Relaxed structures from a DFT study of SiHCl3 adsorbed on Si0.5Ge0.5(100)-(2×1), with one H on each dimer atom

They can include metastable forms and reference structures, such as a clean host or a free molecule. Learned potentials proposed many of the starting structures, and made any amorphous part.

A slab (Cl3Ge28H25Si29), relaxed in r2SCAN+rVV10 with the first 32 atoms held:
85
Lattice="11.0667 0 0 0 11.0667 0 0 0 32" pbc="T T F"
H 3.598 0.842 5.015
H 9.121 0.841 5.006
H 4.704 1.916 5.021
H 10.257 1.954 5.036
H 0.807 3.582 5.037
H 6.372 3.599 5.017
H 1.93 4.685 5.029
H 7.483 4.721 5.046
H 9.133 6.326 5.044
H 3.584 6.371 5
H 4.724 7.489 5.036
H 10.237 7.505 5.044
H 0.831 9.102 5.049
H 6.342 9.119 5.042
H 1.928 10.234 5.017
H 7.467 10.225 5.018
Ge 2.767 0 5.959
Ge 8.3 0 5.959
Si 0 2.767 5.959
Ge 5.533 2.767 5.959
Ge 2.767 5.533 5.959
Si 8.3 5.533 5.959
Si 0 8.3 5.959
Si 5.533 8.3 5.959
Si 1.383 1.383 7.343
Ge 6.917 1.383 7.343
Si 4.15 4.15 7.343
Ge 9.683 4.15 7.343
Si 1.383 6.917 7.343
Si 6.917 6.917 7.343
Ge 4.15 9.683 7.343
Ge 9.683 9.683 7.343
Si 2.724 2.807 8.676
Si 0.05 5.512 8.704
Ge 5.532 5.533 8.72
Ge 2.753 8.277 8.741
Si 8.259 8.303 8.689
Si 5.55 11.047 8.715
Ge 11.064 0.046 8.759
Ge 8.332 2.741 8.786
Ge 4.118 1.385 9.986
Ge 9.666 6.9 9.988
Si 1.367 4.127 10.138
Si 6.933 4.163 10.058
Si 1.395 9.7 10.053
Si 9.717 1.4 10.228
Ge 4.16 6.916 10.22
Ge 6.907 9.667 10.169
Ge 5.537 2.776 11.366
Si 8.279 5.542 11.355
Ge 11.054 8.326 11.364
Si 2.768 11.055 11.353
Si 0.036 2.765 11.584
Ge 2.727 5.49 11.62
Si 5.535 8.303 11.634
Ge 8.344 11.062 11.633
Si 1.459 1.283 12.822
Si 6.985 6.838 12.837
Si 4.081 9.771 12.829
Ge 6.835 1.44 12.931
Ge 9.628 4.238 12.854
Ge 1.286 6.988 12.933
Si 9.783 9.613 12.91
Ge 4.227 4.075 12.953
Si 5.006 0.444 14.1
Ge 3.272 2.159 14.133
Si 6.066 5.081 14.116
Si 10.505 6.066 14.123
Ge 8.785 7.795 14.111
Ge 2.27 8.878 14.126
Si 0.511 10.591 14.077
Ge 7.776 3.325 14.167
H 5.351 0.033 15.493
H 5.724 5.506 15.505
H 10.807 5.683 15.531
H 8.365 8.158 15.543
H 0.168 11.005 15.469
H 2.858 2.459 15.58
H 8.186 2.983 15.608
H 2.383 5.153 15.635
H 2.682 8.54 15.567
Si 2.174 4.938 17.073
Cl 0.734 3.534 17.374
Cl 3.912 4.314 17.919
Cl 1.597 6.684 17.937

A slab (Cl3Ge28H25Si29), relaxed in r2SCAN+rVV10 with the first 32 atoms held:
85
Lattice="11.0667 0 0 0 11.0667 0 0 0 32" pbc="T T F"
H 3.598 0.842 5.015
H 9.121 0.841 5.006
H 4.704 1.916 5.021
H 10.257 1.954 5.036
H 0.807 3.582 5.037
H 6.372 3.599 5.017
H 1.93 4.685 5.029
H 7.483 4.721 5.046
H 9.133 6.326 5.044
H 3.584 6.371 5
H 4.724 7.489 5.036
H 10.237 7.505 5.044
H 0.831 9.102 5.049
H 6.342 9.119 5.042
H 1.928 10.234 5.017
H 7.467 10.225 5.018
Ge 2.767 0 5.959
Ge 8.3 0 5.959
Si 0 2.767 5.959
Ge 5.533 2.767 5.959
Ge 2.767 5.533 5.959
Si 8.3 5.533 5.959
Si 0 8.3 5.959
Si 5.533 8.3 5.959
Si 1.383 1.383 7.343
Ge 6.917 1.383 7.343
Si 4.15 4.15 7.343
Ge 9.683 4.15 7.343
Si 1.383 6.917 7.343
Si 6.917 6.917 7.343
Ge 4.15 9.683 7.343
Ge 9.683 9.683 7.343
Si 2.725 2.808 8.674
Si 0.051 5.513 8.702
Ge 5.533 5.534 8.722
Ge 2.754 8.277 8.742
Si 8.258 8.303 8.688
Si 5.549 11.046 8.714
Ge 11.064 0.045 8.761
Ge 8.332 2.74 8.787
Ge 4.118 1.384 9.983
Ge 9.666 6.899 9.984
Si 1.37 4.13 10.134
Si 6.932 4.163 10.061
Si 1.395 9.7 10.056
Si 9.714 1.397 10.229
Ge 4.163 6.92 10.223
Ge 6.904 9.664 10.169
Ge 5.534 2.774 11.366
Si 8.28 5.544 11.354
Ge 11.051 8.323 11.363
Si 2.769 11.057 11.353
Si 0.038 2.766 11.573
Ge 2.731 5.494 11.62
Si 5.537 8.305 11.645
Ge 8.336 11.055 11.633
Si 1.458 1.291 12.812
Ge 9.636 4.237 12.842
Si 6.993 6.837 12.845
Si 4.08 9.779 12.839
Ge 6.826 1.432 12.931
Ge 1.284 6.987 12.932
Si 9.775 9.605 12.91
Ge 4.226 4.074 12.954
Si 4.991 0.458 14.116
Ge 3.251 2.176 14.146
Ge 7.79 3.312 14.15
Si 6.084 5.062 14.103
Si 10.523 6.045 14.135
Ge 8.8 7.78 14.127
Ge 2.25 8.895 14.114
Si 0.498 10.604 14.061
H 5.343 0.044 15.506
H 5.777 5.461 15.505
H 10.86 5.631 15.527
H 0.16 11.014 15.457
H 2.809 2.512 15.577
H 8.195 2.978 15.595
H 3.117 5.923 15.616
H 8.374 8.149 15.555
H 2.634 8.593 15.569
Si 3.309 6.088 17.064
Cl 4.717 7.507 17.436
Cl 3.91 4.322 17.867
Cl 1.552 6.649 17.914

A slab (Cl3Ge28H25Si29), relaxed in r2SCAN+rVV10 with the first 32 atoms held:
85
Lattice="11.0667 0 0 0 11.0667 0 0 0 32" pbc="T T F"
H 3.598 0.842 5.015
H 9.121 0.841 5.006
H 4.704 1.916 5.021
H 10.257 1.954 5.036
H 0.807 3.582 5.037
H 6.372 3.599 5.017
H 1.93 4.685 5.029
H 7.483 4.721 5.046
H 9.133 6.326 5.044
H 3.584 6.371 5
H 4.724 7.489 5.036
H 10.237 7.505 5.044
H 0.831 9.102 5.049
H 6.342 9.119 5.042
H 1.928 10.234 5.017
H 7.467 10.225 5.018
Ge 2.767 0 5.959
Ge 8.3 0 5.959
Si 0 2.767 5.959
Ge 5.533 2.767 5.959
Ge 2.767 5.533 5.959
Si 8.3 5.533 5.959
Si 0 8.3 5.959
Si 5.533 8.3 5.959
Si 1.383 1.383 7.343
Ge 6.917 1.383 7.343
Si 4.15 4.15 7.343
Ge 9.683 4.15 7.343
Si 1.383 6.917 7.343
Si 6.917 6.917 7.343
Ge 4.15 9.683 7.343
Ge 9.683 9.683 7.343
Si 2.725 2.806 8.675
Si 0.05 5.513 8.703
Ge 5.534 5.534 8.72
Ge 2.754 8.278 8.741
Si 8.258 8.303 8.69
Si 5.55 11.046 8.716
Ge 11.063 0.045 8.759
Ge 8.332 2.739 8.786
Ge 4.119 1.384 9.987
Ge 9.665 6.901 9.987
Si 1.368 4.128 10.134
Si 6.934 4.162 10.058
Si 1.394 9.702 10.054
Si 9.712 1.394 10.229
Ge 4.166 6.922 10.22
Ge 6.906 9.666 10.173
Ge 5.538 2.775 11.366
Si 8.279 5.542 11.354
Ge 11.054 8.326 11.363
Si 2.767 11.055 11.354
Si 0.034 2.761 11.573
Ge 2.734 5.495 11.61
Si 5.538 8.306 11.645
Ge 8.339 11.056 11.643
Si 1.453 1.286 12.815
Ge 9.632 4.232 12.842
Si 6.99 6.834 12.846
Si 4.077 9.776 12.839
Ge 6.828 1.439 12.941
Ge 4.228 4.082 12.943
Ge 1.293 6.988 12.923
Si 9.783 9.606 12.919
Si 4.973 0.473 14.101
Ge 3.244 2.192 14.134
Si 6.067 5.076 14.118
Si 10.538 6.035 14.122
Ge 8.816 7.761 14.11
Ge 2.264 8.877 14.13
Si 0.51 10.595 14.075
Ge 7.782 3.326 14.163
H 5.283 0.073 15.502
H 5.722 5.489 15.511
H 10.871 5.641 15.521
H 0.168 11.019 15.465
H 2.821 2.526 15.573
H 8.206 2.991 15.601
H 8.408 8.086 15.552
H 2.665 8.536 15.573
H 7.908 10.717 15.663
Si 7.691 10.492 17.099
Cl 6.289 9.047 17.387
Cl 7.055 1.151 17.96
Cl 9.439 9.916 17.958
